Relaxed surfaces of Ni2Pd4Au3Ag (Pmma)

Miller indices refer to the conventional cell with roughly a = 4.0 Å, b = 4.0 Å, c = 18.8 Å. A slab's termination, or an adsorbate's site, needn't be the most stable one. Unless it was free, the lattice is the bulk crystal's, which may come from another functional.

A (001) slab (4 Ag, 12 Au, 8 Ni and 16 Pd atoms), relaxed in RPBE:
40
Lattice="4.0754 0 0 0 4.0792 0 0 0 50.5928" pbc="T T F"
Ag 1.019 0 7.172
Au 3.057 2.04 7.273
Pd 3.057 0 9.249
Pd 1.019 2.04 9.249
Au 1.019 0 11.3
Au 3.057 2.04 11.294
Pd 3.057 0 13.368
Pd 1.019 2.04 13.368
Ni 1.019 0 15.036
Ni 3.057 2.04 15.036
Ni 3.057 0 16.383
Ni 1.019 2.04 16.382
Pd 1.019 0 18.052
Pd 3.057 2.04 18.051
Au 3.057 0 20.122
Au 1.019 2.04 20.129
Pd 1.019 0 22.169
Pd 3.057 2.04 22.174
Ag 3.057 0 24.219
Au 1.019 2.04 24.201
Ag 1.019 0 26.374
Au 3.057 2.04 26.392
Pd 3.057 0 28.424
Pd 1.019 2.04 28.419
Au 1.019 0 30.471
Au 3.057 2.04 30.464
Pd 3.057 0 32.541
Pd 1.019 2.04 32.542
Ni 1.019 0 34.21
Ni 3.057 2.04 34.211
Ni 3.057 0 35.557
Ni 1.019 2.04 35.557
Pd 1.019 0 37.225
Pd 3.057 2.04 37.225
Au 3.057 0 39.293
Au 1.019 2.04 39.3
Pd 1.019 0 41.344
Pd 3.057 2.04 41.344
Au 1.019 2.04 43.32
Ag 3.057 0 43.419

A (001) slab with O added as an adsorbate (8 Ag, 24 Au, 16 Ni, 1 O and 32 Pd atoms, net moment 0.1 μB), relaxed in RPBE with the first 72 atoms held:
81
Lattice="4.0754 4.0792 0 -4.0754 4.0792 0 0 0 50.5928" pbc="T T F"
Ag -3.057 4.079 5.922
Ag 1.019 4.079 5.922
Au -1.019 2.04 6.023
Au -1.019 6.119 6.023
Pd 1.019 2.04 7.999
Pd -1.019 4.079 7.999
Pd 3.057 4.079 7.999
Pd 1.019 6.119 7.999
Au -1.019 2.04 10.044
Au -3.057 4.079 10.05
Au 1.019 4.079 10.05
Au -1.019 6.119 10.044
Pd 1.019 2.04 12.118
Pd -1.019 4.079 12.118
Pd 3.057 4.079 12.118
Pd 1.019 6.119 12.118
Ni -1.019 2.04 13.786
Ni -3.057 4.079 13.786
Ni 1.019 4.079 13.786
Ni -1.019 6.119 13.786
Ni 1.019 2.04 15.132
Ni -1.019 4.079 15.133
Ni 3.057 4.079 15.133
Ni 1.019 6.119 15.132
Pd -1.019 2.04 16.801
Pd -3.057 4.079 16.802
Pd 1.019 4.079 16.802
Pd -1.019 6.119 16.801
Au 1.019 2.04 18.879
Au -1.019 4.079 18.872
Au 3.057 4.079 18.872
Au 1.019 6.119 18.879
Pd -1.019 2.04 20.924
Pd -3.057 4.079 20.919
Pd 1.019 4.079 20.919
Pd -1.019 6.119 20.924
Au 1.019 2.04 22.951
Ag -1.019 4.079 22.969
Ag 3.057 4.079 22.969
Au 1.019 6.119 22.951
Au -1.019 2.04 25.142
Ag -3.057 4.079 25.124
Ag 1.019 4.079 25.124
Au -1.019 6.119 25.142
Pd 1.019 2.04 27.169
Pd -1.019 4.079 27.174
Pd 3.057 4.079 27.174
Pd 1.019 6.119 27.169
Au -1.019 2.04 29.214
Au -3.057 4.079 29.221
Au 1.019 4.079 29.221
Au -1.019 6.119 29.214
Pd 1.019 2.04 31.292
Pd -1.019 4.079 31.291
Pd 3.057 4.079 31.291
Pd 1.019 6.119 31.292
Ni -1.019 2.04 32.961
Ni -3.057 4.079 32.96
Ni 1.019 4.079 32.96
Ni -1.019 6.119 32.961
Ni 1.019 2.04 34.307
Ni -1.019 4.079 34.307
Ni 3.057 4.079 34.307
Ni 1.019 6.119 34.307
Pd -1.019 2.04 35.975
Pd -3.057 4.079 35.975
Pd 1.019 4.079 35.975
Pd -1.019 6.119 35.975
Au 1.019 2.04 38.05
Au -1.019 4.079 38.043
Au 3.057 4.079 38.043
Au 1.019 6.119 38.05
Pd -3.057 4.078 40.017
Pd -1.019 2.04 40.077
Pd -1.018 6.119 40.077
Pd 1.019 4.08 40.202
Au 1.02 1.963 42.074
Au 1.02 6.2 42.082
Ag -0.893 4.08 42.245
Ag 2.931 4.08 42.244
O -3.058 4.091 43.158

A (001) slab with O2H added as an adsorbate (8 Ag, 24 Au, 1 H, 16 Ni, 2 O and 32 Pd atoms, net moment 0.1 μB), relaxed in RPBE with the first 72 atoms held:
83
Lattice="4.0754 4.0792 0 -4.0754 4.0792 0 0 0 50.5928" pbc="T T F"
Ag -3.057 4.079 5.922
Ag 1.019 4.079 5.922
Au -1.019 2.04 6.023
Au -1.019 6.119 6.023
Pd 1.019 2.04 7.999
Pd -1.019 4.079 7.999
Pd 3.057 4.079 7.999
Pd 1.019 6.119 7.999
Au -1.019 2.04 10.044
Au -3.057 4.079 10.05
Au 1.019 4.079 10.05
Au -1.019 6.119 10.044
Pd 1.019 2.04 12.118
Pd -1.019 4.079 12.118
Pd 3.057 4.079 12.118
Pd 1.019 6.119 12.118
Ni -1.019 2.04 13.786
Ni -3.057 4.079 13.786
Ni 1.019 4.079 13.786
Ni -1.019 6.119 13.786
Ni 1.019 2.04 15.132
Ni -1.019 4.079 15.133
Ni 3.057 4.079 15.133
Ni 1.019 6.119 15.132
Pd -1.019 2.04 16.801
Pd -3.057 4.079 16.802
Pd 1.019 4.079 16.802
Pd -1.019 6.119 16.801
Au 1.019 2.04 18.879
Au -1.019 4.079 18.872
Au 3.057 4.079 18.872
Au 1.019 6.119 18.879
Pd -1.019 2.04 20.924
Pd -3.057 4.079 20.919
Pd 1.019 4.079 20.919
Pd -1.019 6.119 20.924
Au 1.019 2.04 22.951
Ag -1.019 4.079 22.969
Ag 3.057 4.079 22.969
Au 1.019 6.119 22.951
Au -1.019 2.04 25.142
Ag -3.057 4.079 25.124
Ag 1.019 4.079 25.124
Au -1.019 6.119 25.142
Pd 1.019 2.04 27.169
Pd -1.019 4.079 27.174
Pd 3.057 4.079 27.174
Pd 1.019 6.119 27.169
Au -1.019 2.04 29.214
Au -3.057 4.079 29.221
Au 1.019 4.079 29.221
Au -1.019 6.119 29.214
Pd 1.019 2.04 31.292
Pd -1.019 4.079 31.291
Pd 3.057 4.079 31.291
Pd 1.019 6.119 31.292
Ni -1.019 2.04 32.961
Ni -3.057 4.079 32.96
Ni 1.019 4.079 32.96
Ni -1.019 6.119 32.961
Ni 1.019 2.04 34.307
Ni -1.019 4.079 34.307
Ni 3.057 4.079 34.307
Ni 1.019 6.119 34.307
Pd -1.019 2.04 35.975
Pd -3.057 4.079 35.975
Pd 1.019 4.079 35.975
Pd -1.019 6.119 35.975
Au 1.019 2.04 38.05
Au -1.019 4.079 38.043
Au 3.057 4.079 38.043
Au 1.019 6.119 38.05
Pd -1.005 2.035 40.081
Pd -3.064 4.093 40.084
Pd 1.032 4.059 40.09
Pd -1.041 6.131 40.097
Au 1.017 6.104 42.012
Au 1.071 2.099 42.127
Ag -1.022 4.079 42.137
Ag 3.069 4.077 42.22
O 0.083 1.293 43.951
O -3.088 4.553 44.768
H -2.73 5.237 45.368
